Relaxed point defects in YTaO4 (P2/c)

Each is one defect in a periodic cell, named by the atoms that it adds and removes. Nearby atoms may have rearranged, and its site needn't be the most stable one. Unless it was free, the lattice is the bulk crystal's, which may come from another functional.

Ti in place of one Ta atom (O48Ta11TiY12, atomic moments summing to 0.8 μB), loosely relaxed in r2SCAN:
72
Lattice="5.7118 -5.4594 -5.2723 5.7118 5.4594 -5.2723 3.9223 0 10.5422" pbc="T T T"
O 9.901 -0.454 -8.418
Y 10.952 -1.279 -6.566
Ta 8.42 1.669 -6.585
O 9.615 0.472 -5.788
O 7.034 -3.083 -5.334
O 7.085 2.384 -5.303
O 9.408 -2.392 -5.223
O 6.943 -0.474 -4.733
O 12.042 -0.448 -4.735
Ti 7.971 -1.758 -4.043
Y 5.566 1.271 -3.954
Y 10.71 1.299 -3.981
Ta 8.113 3.787 -3.956
Y 5.555 -4.189 -3.94
O 9.264 -0.553 -3.179
O 4.2 -0.455 -3.165
O 6.798 -2.428 -2.685
O 6.791 3.076 -2.658
O 4.037 -3.068 -2.597
O 9.14 2.322 -2.637
O 4.045 2.39 -2.597
O 9.215 -3.057 -2.546
O 6.64 -5.011 -2.099
O 6.646 0.449 -2.114
O 11.724 0.462 -2.113
Ta 7.822 -3.77 -1.334
Y 5.274 -1.277 -1.327
Y 10.383 -1.302 -1.28
Ta 2.709 1.683 -1.306
Ta 7.811 1.671 -1.314
O 3.893 0.455 -0.526
O 9.013 0.451 -0.548
O 14.106 0.451 -0.52
O 6.49 -3.056 -0.043
O 3.737 -2.372 0.029
O 6.48 2.394 -0.032
O 11.595 2.39 -0.035
O 8.85 3.076 0.027
O 8.851 -2.38 0.061
O 1.219 -0.456 0.528
O 11.457 -0.452 0.535
O 6.34 -0.44 0.52
Ta 12.648 -1.668 1.322
Ta 7.517 -1.65 1.327
Y 4.941 1.301 1.314
Y 10.085 1.277 1.32
Ta 7.525 3.798 1.321
O 3.59 -0.469 2.122
O 8.712 -0.444 2.114
O 8.709 5.011 2.112
O 6.18 -2.379 2.598
O 11.309 -2.386 2.595
O 6.203 3.091 2.609
O 11.305 3.074 2.6
O 8.544 -3.07 2.68
O 8.559 2.391 2.667
O 6.042 0.461 3.154
O 11.156 0.456 3.164
Ta 7.227 1.669 3.95
Ta 7.213 -3.795 3.957
Y 4.671 -1.263 3.964
Y 9.786 -1.279 3.96
Y 9.785 4.19 3.952
O 3.295 0.465 4.746
O 8.415 0.459 4.747
O 5.894 2.388 5.234
O 8.243 -2.382 5.305
O 8.262 3.076 5.31
O 5.742 -0.446 5.797
Ta 6.925 -1.662 6.592
Y 4.365 1.284 6.596
O 5.448 0.459 8.436

Ti in place of one Ta atom (O48Ta11TiY12, charge -2, atomic moments summing to 0.9 μB), loosely relaxed in r2SCAN:
72
Lattice="5.7118 -5.4594 -5.2723 5.7118 5.4594 -5.2723 3.9223 0 10.5422" pbc="T T T"
O 9.907 -0.459 -8.45
Y 10.95 -1.305 -6.594
Ta 8.414 1.661 -6.587
O 9.625 0.459 -5.836
O 7.039 -3.098 -5.367
O 9.49 -2.45 -5.289
O 7.078 2.412 -5.321
O 12.056 -0.474 -4.757
O 6.84 -0.405 -4.73
Ti 8.12 -1.633 -3.954
Y 5.583 1.227 -3.973
Ta 8.12 3.786 -3.954
Y 5.626 -4.145 -3.923
Y 10.657 1.227 -3.935
O 4.186 -0.474 -3.151
O 9.402 -0.405 -3.179
O 6.794 3.052 -2.682
O 4.013 -3.084 -2.608
O 6.751 -2.451 -2.62
O 4.037 2.381 -2.641
O 9.163 2.413 -2.587
O 9.201 -3.097 -2.541
O 6.658 -5.042 -2.101
O 6.615 0.46 -2.072
O 11.788 0.458 -2.103
Y 10.316 -1.271 -1.4
Ta 7.809 -3.758 -1.336
Y 5.291 -1.306 -1.315
Ta 2.719 1.702 -1.301
Ta 7.826 1.662 -1.323
O 3.869 0.417 -0.535
O 8.998 0.458 -0.505
O 14.145 0.479 -0.512
O 6.492 -3.08 0.004
O 3.734 -2.406 0.044
O 8.849 -2.368 0.049
O 6.517 2.374 -0.028
O 11.6 2.374 -0.018
O 8.87 3.075 0.029
O 1.225 -0.459 0.538
O 6.334 -0.459 0.541
O 11.447 -0.464 0.5
Ta 7.521 -1.665 1.342
Ta 12.642 -1.665 1.292
Y 4.901 1.315 1.286
Y 10.081 1.255 1.317
Ta 7.537 3.792 1.308
O 3.593 -0.459 2.098
O 8.716 -0.464 2.133
O 8.719 5 2.114
O 6.199 -2.361 2.647
O 11.313 -2.369 2.584
O 6.212 3.089 2.593
O 11.292 3.073 2.604
O 8.549 -3.095 2.666
O 8.563 2.375 2.652
O 6.016 0.479 3.145
O 11.164 0.458 3.138
Ta 7.213 1.676 3.938
Ta 7.237 -3.783 3.968
Y 9.848 -1.27 4.033
Y 4.655 -1.245 3.952
Y 9.797 4.214 3.954
O 8.374 0.458 4.737
O 3.293 0.461 4.758
O 5.903 2.362 5.241
O 8.238 -2.368 5.311
O 8.252 3.101 5.258
O 5.732 -0.46 5.792
Ta 6.914 -1.667 6.599
Y 4.368 1.286 6.589
O 5.445 0.461 8.421

Ti in place of one Ta atom (O96Ta23TiY24, charge -1), relaxed in r2SCAN:
144
Lattice="-6.3083 0 10.5438 -4.5188 10.9189 -5.2707 -4.5188 -10.9189 -5.2707" pbc="T T T"
O -7.96 -2.391 -7.944
O -7.939 3.064 -7.935
O -8.103 0.447 -7.383
Ta -6.922 -3.798 -6.586
Y -9.479 -1.272 -6.591
Ta -6.924 1.694 -6.61
O -5.743 -5.01 -5.789
O -10.859 0.454 -5.791
O -5.747 0.457 -5.79
O -5.75 5.918 -5.785
O -8.258 -3.078 -5.309
O -8.261 2.391 -5.296
O -5.909 -7.838 -5.238
O -5.893 -2.386 -5.238
O -5.897 3.08 -5.218
O -5.891 8.539 -5.231
O -8.414 -0.463 -4.743
O -8.41 5.007 -4.745
Ta -7.23 -7.124 -3.954
Y -9.784 -4.179 -3.952
Y -4.641 -4.212 -3.958
Ta -7.222 -1.67 -3.953
Y -9.784 1.278 -3.952
Y -4.674 1.28 -3.96
Y -4.667 6.729 -3.954
Y -4.629 -9.608 -3.949
Ta -7.233 3.793 -3.944
O -6.048 -5.914 -3.154
O -11.153 -0.463 -3.161
O -6.043 -0.456 -3.152
O -6.038 10.469 -3.154
O -6.045 5.007 -3.149
O -8.557 -2.384 -2.671
O -3.441 -2.381 -2.674
O -8.562 3.073 -2.66
O -3.445 3.079 -2.673
O -6.196 -8.533 -2.605
O -11.31 -3.078 -2.595
O -6.19 -3.079 -2.601
O -11.306 2.391 -2.608
O -6.194 2.385 -2.592
O -6.192 7.845 -2.597
O -8.708 -5.004 -2.115
O -3.613 -4.986 -2.089
O -8.708 0.454 -2.112
O -3.595 0.455 -2.115
O -8.709 5.915 -2.113
O -3.591 5.911 -2.114
Ta -7.521 -9.252 -1.321
Y -4.937 -6.75 -1.335
Ta -7.52 -3.794 -1.318
Ta -2.408 -3.789 -1.314
Y -10.089 -1.271 -1.312
Y -4.964 -1.276 -1.318
Ta -12.644 1.694 -1.294
Ta -7.528 1.667 -1.312
Ta -2.407 1.665 -1.318
Y -10.112 4.169 -1.299
Y -4.966 4.181 -1.317
Ta -7.529 7.125 -1.315
O -11.458 -5.007 -0.519
O -6.339 -5.003 -0.52
O -11.464 0.447 -0.52
O -6.342 0.453 -0.518
O -1.227 0.458 -0.515
O -6.34 5.915 -0.518
O -8.854 -8.534 -0.042
O -6.487 -7.846 0.026
O -8.856 -3.075 -0.035
O -3.739 -3.067 -0.031
O -11.607 -2.391 0.04
O -6.492 -2.381 0.034
O -8.853 2.386 -0.028
O -3.748 2.385 -0.039
O -11.629 3.064 0.031
O -6.488 3.073 0.04
O -8.858 7.84 -0.032
O -6.491 8.535 0.039
O -9.004 -5.912 0.516
O -14.121 -0.459 0.526
O -9.01 -0.451 0.521
O -3.891 -0.452 0.524
O -9.001 5.004 0.521
O -3.895 5.009 0.52
Ta -7.815 -7.126 1.311
Y -10.381 -4.189 1.321
Y -5.265 -4.184 1.319
Ta -12.938 -1.669 1.32
Ta -7.829 -1.66 1.315
Ta -2.701 -1.66 1.322
Y -10.419 1.311 1.316
Y -5.265 1.278 1.319
Ti -12.937 3.82 1.32
Ta -7.819 3.795 1.32
Y -10.407 6.708 1.325
Ta -7.827 9.249 1.32
O -11.751 -5.915 2.122
O -6.639 -5.911 2.112
O -11.754 -0.459 2.114
O -6.639 -0.452 2.115
O -11.769 4.991 2.096
O -6.636 5.009 2.118
O -9.152 -7.839 2.585
O -9.158 -2.38 2.599
O -4.037 -2.381 2.604
O -9.14 3.081 2.605
O -4.043 3.073 2.597
O -9.155 8.533 2.605
O -11.901 -3.077 2.677
O -6.79 -3.067 2.669
O -11.863 2.383 2.713
O -6.782 2.385 2.676
O -9.301 -10.462 3.156
O -9.299 -5.002 3.153
O -9.303 0.458 3.152
O -4.188 0.453 3.155
O -9.306 5.909 3.156
Y -10.717 4.174 3.916
Y -10.639 -6.745 3.996
Ta -8.121 -3.789 3.952
Y -10.684 -1.261 3.956
Y -5.566 -1.276 3.955
Ta -8.123 1.665 3.955
Y -5.564 4.181 3.954
Ta -8.127 7.121 3.953
Y -10.673 9.658 3.954
O -6.916 -4.986 4.727
O -6.935 0.455 4.752
O -9.495 -8.537 5.197
O -9.451 -3.067 5.234
O -9.448 2.375 5.24
O -9.455 7.842 5.234
O -7.088 -2.381 5.311
O -7.085 3.08 5.31
O -9.587 -5.929 5.816
O -4.487 -0.456 5.789
O -9.602 -0.45 5.794
O -9.605 5.004 5.789
Ta -8.419 -1.661 6.591
Y -5.855 1.28 6.598
Ta -8.419 3.801 6.591
O -7.235 -0.45 7.387
O -7.387 -3.066 7.948
O -7.39 2.375 7.942

Ti in place of one Ta atom (O96Ta23TiY24, charge +1), loosely relaxed in r2SCAN:
144
Lattice="-6.3083 0 10.5438 -4.5188 10.9189 -5.2707 -4.5188 -10.9189 -5.2707" pbc="T T T"
O -7.965 -2.373 -7.966
O -8.065 3.023 -7.932
O -8.104 0.428 -7.389
Ta -6.938 -3.773 -6.598
Y -9.48 -1.259 -6.584
Ta -6.936 1.643 -6.546
O -5.708 5.876 -5.91
O -5.752 -4.994 -5.807
O -10.865 0.469 -5.766
O -5.773 0.421 -5.739
O -8.265 -3.043 -5.319
O -8.27 2.409 -5.281
O -5.89 8.498 -5.254
O -5.836 -7.859 -5.216
O -5.896 -2.381 -5.228
O -5.886 3.057 -5.182
O -8.391 5.035 -4.768
O -8.422 -0.423 -4.731
Ta -7.209 -7.122 -3.952
Y -4.69 -4.178 -3.961
Ta -7.226 -1.639 -3.952
Y -4.663 6.73 -3.98
Y -4.674 -9.662 -3.927
Y -9.771 -4.159 -3.947
Y -9.788 1.313 -3.93
Y -4.676 1.288 -3.932
Ta -7.227 3.812 -3.944
O -6.03 5.03 -3.174
O -6.03 10.468 -3.171
O -6.035 -5.909 -3.148
O -11.231 -0.363 -3.08
O -6.049 -0.436 -3.134
O -3.439 -2.401 -2.664
O -8.562 -2.347 -2.665
O -8.562 3.107 -2.662
O -3.434 3.086 -2.665
O -6.209 -8.542 -2.585
O -6.198 -3.06 -2.605
O -11.317 -3.036 -2.61
O -6.2 2.413 -2.568
O -6.179 7.859 -2.609
O -11.306 2.486 -2.473
O -3.524 -5.067 -2.172
O -8.71 -4.975 -2.106
O -8.721 0.491 -2.1
O -3.58 0.462 -2.108
O -8.68 5.941 -2.136
O -3.588 5.928 -2.132
Ta -12.701 1.593 -1.415
Ta -7.536 -9.246 -1.302
Y -4.987 -6.734 -1.295
Ta -7.527 -3.762 -1.316
Ta -2.419 -3.804 -1.343
Y -4.969 -1.259 -1.314
Y -10.072 -1.226 -1.293
Ta -7.538 1.702 -1.291
Ta -2.392 1.667 -1.315
Y -4.956 4.208 -1.318
Y -10.024 4.284 -1.32
Ta -7.494 7.15 -1.327
O -11.467 -4.974 -0.522
O -6.339 -4.978 -0.525
O -1.201 0.45 -0.526
O -6.35 0.484 -0.51
O -6.31 5.949 -0.527
O -11.424 0.654 -0.449
O -3.745 -3.069 -0.059
O -8.844 7.897 -0.069
O -8.864 -8.507 -0.031
O -8.865 -3.03 -0.039
O -6.498 -2.351 0.028
O -11.621 -2.327 0.018
O -8.881 2.447 -0.023
O -3.71 2.401 -0.034
O -6.499 -7.834 0.085
O -6.486 3.102 0.054
O -6.487 8.571 0.05
O -9.006 -5.885 0.53
O -14.091 -0.415 0.471
O -9.019 -0.408 0.545
O -3.878 -0.44 0.515
O -3.87 5.016 0.523
O -8.911 5.093 0.495
O -11.337 3.643 0.661
Y -10.317 6.802 1.245
Ta -7.834 -7.093 1.336
Y -5.263 -4.151 1.305
Y -10.384 -4.147 1.311
Ta -2.703 -1.663 1.301
Ta -12.937 -1.634 1.317
Ta -7.821 -1.627 1.317
Y -5.256 1.301 1.317
Ta -7.805 3.832 1.324
Ta -7.818 9.297 1.317
Y -10.377 1.339 1.429
Ti -13.218 3.763 1.37
O -11.493 4.683 1.705
O -11.752 -5.894 2.106
O -6.631 -5.882 2.103
O -11.758 -0.43 2.127
O -6.639 -0.414 2.112
O -6.624 5.039 2.129
O -9.182 -7.878 2.589
O -6.786 -3.03 2.644
O -9.155 -2.364 2.599
O -4.026 -2.365 2.579
O -9.136 3.093 2.613
O -4.031 3.101 2.604
O -9.169 8.543 2.559
O -11.906 -3.054 2.669
O -6.772 2.413 2.682
O -11.936 2.387 2.795
O -9.332 -10.531 3.094
O -9.29 -4.998 3.145
O -4.185 0.47 3.149
O -9.335 5.93 3.135
O -9.303 0.47 3.191
Y -10.688 -6.689 3.931
Ta -8.118 -3.753 3.93
Y -5.554 -1.258 3.931
Ta -8.135 7.136 3.93
Y -10.688 -1.269 3.966
Ta -8.101 1.689 3.955
Y -10.669 4.121 3.975
Y -5.552 4.207 3.954
Y -10.691 9.608 3.955
O -6.872 -4.92 4.681
O -6.936 0.46 4.744
O -9.456 -3.074 5.232
O -9.455 2.401 5.233
O -9.455 7.857 5.216
O -9.199 -8.483 5.272
O -7.094 -2.347 5.278
O -7.089 3.08 5.313
O -9.64 -5.92 5.799
O -9.612 -0.451 5.805
O -4.484 -0.425 5.774
O -9.602 5.008 5.78
Y -5.894 1.282 6.545
Ta -8.43 -1.673 6.575
Ta -8.423 3.806 6.596
O -7.24 -0.482 7.394
O -7.4 -3.156 7.879
O -7.377 2.393 7.945

Sr in place of one Y atom (O48SrTa12Y11, charge +1), loosely relaxed in r2SCAN:
72
Lattice="5.7118 -5.4594 -5.2723 5.7118 5.4594 -5.2723 3.9223 0 10.5422" pbc="T T T"
O 9.683 -0.303 -8.271
O 9.285 1.133 -8.24
Y 11.05 -1.255 -6.518
Ta 8.24 1.458 -6.453
O 9.582 0.386 -5.716
O 7.159 -2.891 -5.433
O 6.993 2.373 -5.26
O 9.525 -2.374 -5.176
O 6.996 -0.345 -4.763
O 12.092 -0.415 -4.699
Sr 5.707 -4.151 -4.033
Ta 8.147 -1.612 -3.957
Ta 8.164 3.776 -4
Y 5.549 1.281 -3.908
Y 10.704 1.3 -3.943
O 4.265 -0.653 -3.121
O 9.306 -0.408 -3.137
O 6.819 3.125 -2.679
O 9.172 -3.041 -2.595
O 6.831 -2.295 -2.638
O 9.179 2.398 -2.613
O 4.043 2.537 -2.61
O 6.624 0.517 -2.086
O 11.704 0.474 -2.101
O 6.682 -5.014 -2.007
Ta 7.834 -3.749 -1.306
Y 10.361 -1.261 -1.349
Ta 2.739 1.723 -1.343
Ta 7.85 1.712 -1.321
Y 5.342 -1.192 -1.217
O 14.07 0.379 -0.618
O 3.953 0.53 -0.567
O 8.994 0.461 -0.519
O 3.708 -2.448 -0.083
O 6.482 -3.008 -0.035
O 6.515 2.443 -0.038
O 11.551 2.43 -0.025
O 8.874 3.082 0.03
O 8.87 -2.368 0.072
O 1.364 -0.474 0.399
O 11.456 -0.413 0.517
O 6.365 -0.392 0.57
Ta 12.538 -1.725 1.241
Ta 7.518 -1.66 1.345
Y 4.976 1.333 1.321
Y 10.066 1.251 1.295
Ta 7.557 3.808 1.327
O 3.641 -0.46 2.045
O 8.675 -0.436 2.141
O 8.79 4.989 2.089
O 11.248 -2.41 2.508
O 6.176 -2.375 2.602
O 6.24 3.095 2.613
O 8.527 -3.082 2.686
O 8.63 2.401 2.7
O 11.672 2.996 2.723
O 10.906 0.409 3.231
O 6.055 0.492 3.173
Y 4.646 -1.247 3.917
Ta 7.261 1.678 3.946
Ta 7.203 -3.801 3.979
Y 9.721 -1.303 3.978
Y 9.821 4.201 3.951
O 3.328 0.492 4.735
O 8.352 0.444 4.835
O 5.897 2.424 5.222
O 8.194 -2.37 5.282
O 8.26 3.106 5.329
O 5.718 -0.383 5.775
Ta 6.869 -1.609 6.499
Y 4.329 1.305 6.598
O 5.518 0.472 8.395

Sr in place of one Y atom (O96SrTa24Y23, charge -1), relaxed in r2SCAN:
144
Lattice="-6.3083 0 10.5438 -4.5188 10.9189 -5.2707 -4.5188 -10.9189 -5.2707" pbc="T T T"
O -7.965 -2.394 -7.955
O -7.892 3.135 -7.872
O -8.032 0.387 -7.292
Ta -6.926 -3.788 -6.588
Y -9.483 -1.273 -6.58
Ta -6.914 1.668 -6.576
O -5.733 -4.984 -5.794
O -10.866 0.475 -5.777
O -5.699 0.469 -5.775
O -5.749 5.909 -5.793
O -5.965 -7.783 -5.304
O -8.26 -3.072 -5.304
O -8.255 2.38 -5.284
O -5.899 -2.372 -5.231
O -5.884 3.083 -5.216
O -5.892 8.525 -5.219
O -8.433 -0.459 -4.715
O -8.413 5.005 -4.744
Sr -4.668 -9.629 -3.952
Ta -7.237 -7.114 -3.952
Y -9.787 -4.179 -3.95
Y -4.669 -4.169 -3.951
Y -4.669 1.289 -3.951
Y -4.668 6.726 -3.951
Ta -7.231 -1.661 -3.944
Y -9.788 1.286 -3.946
Ta -7.229 3.793 -3.947
O -6.048 -5.882 -3.175
O -11.163 -0.45 -3.15
O -6.055 -0.445 -3.15
O -6.043 5.002 -3.15
O -6.131 10.425 -3.064
O -8.563 -2.386 -2.663
O -3.439 -2.373 -2.672
O -8.561 3.078 -2.661
O -3.454 3.084 -2.685
O -11.306 -3.07 -2.595
O -6.194 -3.065 -2.592
O -11.303 2.406 -2.594
O -6.197 2.387 -2.591
O -6.2 7.807 -2.597
O -6.242 -8.42 -2.532
O -8.71 -5.001 -2.113
O -3.605 -4.985 -2.109
O -8.715 0.461 -2.106
O -3.638 0.469 -2.127
O -8.709 5.905 -2.11
O -3.589 5.91 -2.11
Ta -7.535 -9.233 -1.308
Y -4.976 -6.729 -1.324
Ta -7.526 -3.789 -1.314
Ta -2.411 -3.789 -1.314
Y -10.087 -1.271 -1.314
Y -4.967 -1.267 -1.319
Ta -12.63 1.686 -1.322
Ta -7.525 1.668 -1.312
Ta -2.423 1.668 -1.327
Y -10.08 4.183 -1.308
Y -4.965 4.179 -1.313
Ta -7.526 7.115 -1.312
O -1.305 0.388 -0.612
O -11.455 -5.012 -0.519
O -6.347 -5.003 -0.516
O -11.442 0.469 -0.525
O -6.351 0.452 -0.512
O -6.344 5.906 -0.511
O -8.861 -8.513 -0.036
O -8.856 -3.074 -0.033
O -3.754 -3.085 -0.045
O -11.593 -2.403 0.037
O -6.492 -2.385 0.041
O -8.849 2.387 -0.029
O -3.763 2.372 -0.025
O -6.492 3.08 0.039
O -8.858 7.848 -0.035
O -6.493 8.531 0.041
O -6.488 -7.836 0.066
O -11.556 3.075 0.064
O -14.033 -0.494 0.433
O -9.004 -5.898 0.512
O -9.003 -0.455 0.52
O -3.916 -0.469 0.531
O -9.002 5.011 0.523
O -3.91 5.017 0.527
Ta -7.823 -7.106 1.321
Y -10.382 -4.185 1.32
Y -5.264 -4.186 1.321
Ta -12.924 -1.676 1.314
Ta -7.823 -1.666 1.321
Ta -2.722 -1.677 1.327
Y -10.379 1.279 1.317
Y -5.266 1.279 1.323
Ta -12.928 3.805 1.321
Ta -7.823 3.796 1.32
Y -10.377 6.74 1.321
Ta -7.823 9.256 1.321
O -11.752 -5.913 2.113
O -6.642 -5.898 2.129
O -11.73 -0.467 2.11
O -6.642 -0.455 2.121
O -11.737 5.019 2.113
O -6.644 5.012 2.118
O -9.158 -7.836 2.575
O -9.154 -2.385 2.6
O -4.053 -2.404 2.604
O -9.153 3.079 2.601
O -4.09 3.075 2.579
O -9.153 8.531 2.599
O -11.892 -3.084 2.686
O -6.789 -3.074 2.674
O -11.88 2.374 2.668
O -6.797 2.387 2.669
O -9.298 -10.444 3.146
O -9.299 -5.004 3.157
O -9.295 0.452 3.152
O -4.204 0.469 3.165
O -9.302 5.906 3.152
Y -5.566 4.183 3.948
Y -10.682 9.645 3.949
Y -10.671 -6.728 3.964
Ta -8.12 -3.789 3.955
Y -10.679 -1.267 3.959
Y -5.559 -1.271 3.954
Ta -8.121 1.668 3.952
Y -10.682 4.178 3.953
Ta -8.12 7.115 3.953
O -6.931 0.461 4.746
O -6.935 -5.001 4.754
O -9.405 -8.419 5.171
O -9.451 -3.065 5.233
O -9.449 2.386 5.232
O -9.446 7.807 5.238
O -7.083 -2.386 5.304
O -7.086 3.079 5.302
O -9.597 -5.882 5.815
O -4.483 -0.45 5.791
O -9.591 -0.445 5.791
O -9.604 5.001 5.79
Ta -8.414 -1.661 6.585
Y -5.859 1.286 6.587
Ta -8.417 3.793 6.588
O -7.213 -0.46 7.355
O -7.385 -3.072 7.945
O -7.391 2.381 7.924

Ba in place of one Y atom (BaO48Ta12Y11, charge +1), loosely relaxed in r2SCAN:
72
Lattice="5.7118 -5.4594 -5.2723 5.7118 5.4594 -5.2723 3.9223 0 10.5422" pbc="T T T"
O 9.591 -0.342 -8.211
O 9.147 1.077 -8.205
Y 11.066 -1.265 -6.493
Ta 8.176 1.382 -6.387
O 9.602 0.367 -5.708
O 7.196 -2.795 -5.475
O 9.562 -2.381 -5.154
O 6.964 2.392 -5.249
O 7.085 -0.252 -4.814
O 12.095 -0.422 -4.67
Ba 5.693 -4.137 -3.986
Ta 8.189 -1.57 -3.971
Y 10.714 1.313 -3.961
Ta 8.18 3.764 -4.005
Y 5.541 1.287 -3.908
O 4.281 -0.711 -3.136
O 9.331 -0.381 -3.133
O 6.819 3.145 -2.682
O 9.205 -3.033 -2.603
O 6.916 -2.213 -2.604
O 9.179 2.393 -2.617
O 4.037 2.527 -2.615
O 6.611 0.533 -2.092
O 11.671 0.488 -2.11
O 6.744 -5.025 -1.901
Y 10.375 -1.256 -1.354
Ta 7.894 -3.718 -1.28
Ta 2.747 1.729 -1.347
Ta 7.854 1.711 -1.325
Y 5.339 -1.188 -1.212
O 14.025 0.353 -0.681
O 3.964 0.536 -0.575
O 8.983 0.453 -0.523
O 3.704 -2.485 -0.081
O 6.493 -2.989 -0.039
O 6.523 2.442 -0.035
O 11.533 2.419 -0.02
O 8.875 3.084 0.017
O 8.883 -2.362 0.078
O 1.428 -0.489 0.339
O 11.448 -0.424 0.508
O 6.36 -0.384 0.565
Ta 12.519 -1.743 1.229
Ta 7.506 -1.658 1.338
Y 10.063 1.244 1.292
Y 4.988 1.331 1.322
Ta 7.567 3.797 1.331
O 3.649 -0.463 2.04
O 8.659 -0.433 2.13
O 8.812 4.974 2.077
O 11.231 -2.426 2.489
O 6.163 -2.369 2.593
O 6.248 3.093 2.622
O 8.513 -3.083 2.667
O 8.628 2.395 2.694
O 11.649 2.969 2.747
O 10.829 0.409 3.228
O 6.065 0.479 3.174
Y 4.646 -1.243 3.92
Ta 7.262 1.673 3.943
Y 9.832 4.176 3.938
Ta 7.179 -3.794 3.955
Y 9.697 -1.297 3.957
O 3.379 0.51 4.742
O 8.358 0.451 4.842
O 8.135 -2.337 5.225
O 5.891 2.406 5.213
O 8.257 3.106 5.327
O 5.717 -0.389 5.793
Ta 6.836 -1.636 6.515
Y 4.334 1.302 6.612
O 5.531 0.475 8.398

Ba in place of one Y atom (BaO48Ta12Y11, charge +3, atomic moments summing to 1.8 μB), loosely relaxed in r2SCAN:
72
Lattice="5.7118 -5.4594 -5.2723 5.7118 5.4594 -5.2723 3.9223 0 10.5422" pbc="T T T"
Ta 8.441 1.652 -6.602
O 9.732 0.414 -5.988
O 7.2 -2.895 -5.433
O 7.114 2.296 -5.329
O 9.537 -2.411 -5.165
O 6.953 -0.414 -4.735
O 12.067 -0.461 -4.601
Ta 8.149 -1.634 -3.954
Y 10.687 1.291 -3.991
Ba 5.686 -4.165 -3.906
Y 5.602 1.287 -3.937
Ta 8.205 3.735 -3.914
O 9.314 -0.379 -3.229
O 4.144 -0.324 -3.135
O 6.803 3.063 -2.67
O 9.205 -3.047 -2.573
O 6.921 -2.276 -2.552
O 4.023 2.722 -2.598
O 4.003 -2.865 -2.484
O 9.179 2.391 -2.537
O 6.617 0.486 -2.086
O 11.677 0.488 -2.05
O 6.787 -5.106 -1.885
Y 10.299 -1.279 -1.435
Y 5.274 -1.235 -1.289
Ta 2.772 1.724 -1.338
Ta 7.831 1.668 -1.285
Ta 7.887 -3.747 -1.238
Y 5.42 4.112 -1.14
O 13.843 0.162 -0.57
O 8.98 0.426 -0.511
O 3.933 0.502 -0.532
O 11.49 2.454 -0.057
O 6.54 -3.06 0.02
O 6.5 2.404 0.004
O 3.799 -2.475 0.113
O 8.906 -2.366 0.081
O 8.836 3.077 0.082
O 1.333 -0.617 0.414
O 11.19 -0.628 0.545
O 6.365 -0.438 0.549
O 13.217 0.026 0.703
Ta 12.46 -1.927 1.166
Ta 7.558 -1.639 1.324
Y 10.067 1.276 1.322
Y 4.98 1.28 1.352
Ta 7.553 3.774 1.41
O 3.588 -0.431 2.13
O 8.719 -0.429 2.151
O 8.719 4.983 2.245
O 11.214 -2.522 2.51
O 6.158 -2.369 2.612
O 11.294 2.996 2.557
O 8.518 -3.073 2.725
O 8.593 2.329 2.69
O 6.233 3.04 2.679
O 11.326 0.351 3.058
O 6.064 0.397 3.179
Ta 7.034 -3.616 3.895
Ta 7.283 1.571 3.934
Y 9.869 4.032 3.938
Y 9.81 -1.263 3.95
Y 4.614 -1.232 4.02
O 8.455 0.399 4.771
O 3.345 0.476 4.832
O 8.142 -2.355 5.251
O 5.903 2.274 5.264
O 8.273 2.992 5.328
O 5.71 -0.425 5.87
Ta 6.941 -1.606 6.617
Y 4.306 1.211 6.703
O 5.474 0.439 8.538

Ba in place of one Y atom (BaO48Ta12Y11, charge +2, atomic moments summing to 0.9 μB), loosely relaxed in r2SCAN:
72
Lattice="5.7118 -5.4594 -5.2723 5.7118 5.4594 -5.2723 3.9223 0 10.5422" pbc="T T T"
O 9.581 -0.438 -8.214
O 9.025 0.847 -8.213
Y 11.084 -1.269 -6.467
Ta 8.156 1.387 -6.214
O 9.688 0.425 -5.739
O 7.176 -2.781 -5.453
O 9.551 -2.371 -5.154
O 6.915 2.426 -5.204
O 7.188 -0.154 -4.92
O 12.106 -0.416 -4.657
Ba 5.641 -4.095 -3.963
Ta 8.197 -1.567 -3.975
Ta 8.153 3.803 -3.965
Y 5.495 1.288 -3.881
Y 10.741 1.331 -3.94
O 4.291 -0.702 -3.157
O 9.33 -0.364 -3.158
O 6.793 3.154 -2.666
O 9.183 -3.018 -2.617
O 6.901 -2.179 -2.632
O 9.162 2.415 -2.618
O 3.991 2.5 -2.625
O 6.609 0.529 -2.116
O 11.667 0.49 -2.093
O 6.726 -5.017 -1.917
Y 10.359 -1.252 -1.375
Ta 7.889 -3.717 -1.283
Ta 2.724 1.72 -1.329
Ta 7.842 1.712 -1.333
Y 5.331 -1.174 -1.212
O 14.016 0.362 -0.653
O 3.955 0.537 -0.571
O 8.971 0.445 -0.548
O 3.649 -2.485 -0.07
O 6.488 -2.976 -0.047
O 6.522 2.435 -0.031
O 11.539 2.423 -0.011
O 8.873 3.074 0.02
O 8.876 -2.367 0.067
O 1.392 -0.447 0.387
O 11.43 -0.463 0.502
O 6.361 -0.376 0.56
Ta 12.45 -1.841 1.174
Y 10.038 1.264 1.238
Ta 7.509 -1.65 1.328
Y 4.991 1.325 1.327
Ta 7.568 3.79 1.334
O 3.654 -0.447 2.048
O 8.675 -0.423 2.124
O 8.802 4.972 2.093
O 11.194 -2.439 2.496
O 6.167 -2.365 2.587
O 6.257 3.073 2.629
O 8.513 -3.069 2.671
O 8.647 2.391 2.682
O 11.68 2.935 2.766
O 10.937 0.423 3.142
O 6.074 0.46 3.176
Y 9.687 -1.302 3.93
Y 4.648 -1.247 3.923
Ta 7.283 1.657 3.916
Ta 7.183 -3.789 3.957
Y 9.83 4.191 3.95
O 3.363 0.505 4.732
O 8.414 0.452 4.804
O 8.119 -2.319 5.218
O 5.871 2.357 5.197
O 8.24 3.077 5.317
O 5.691 -0.393 5.812
Ta 6.818 -1.631 6.528
Y 4.297 1.274 6.618
O 5.513 0.468 8.413
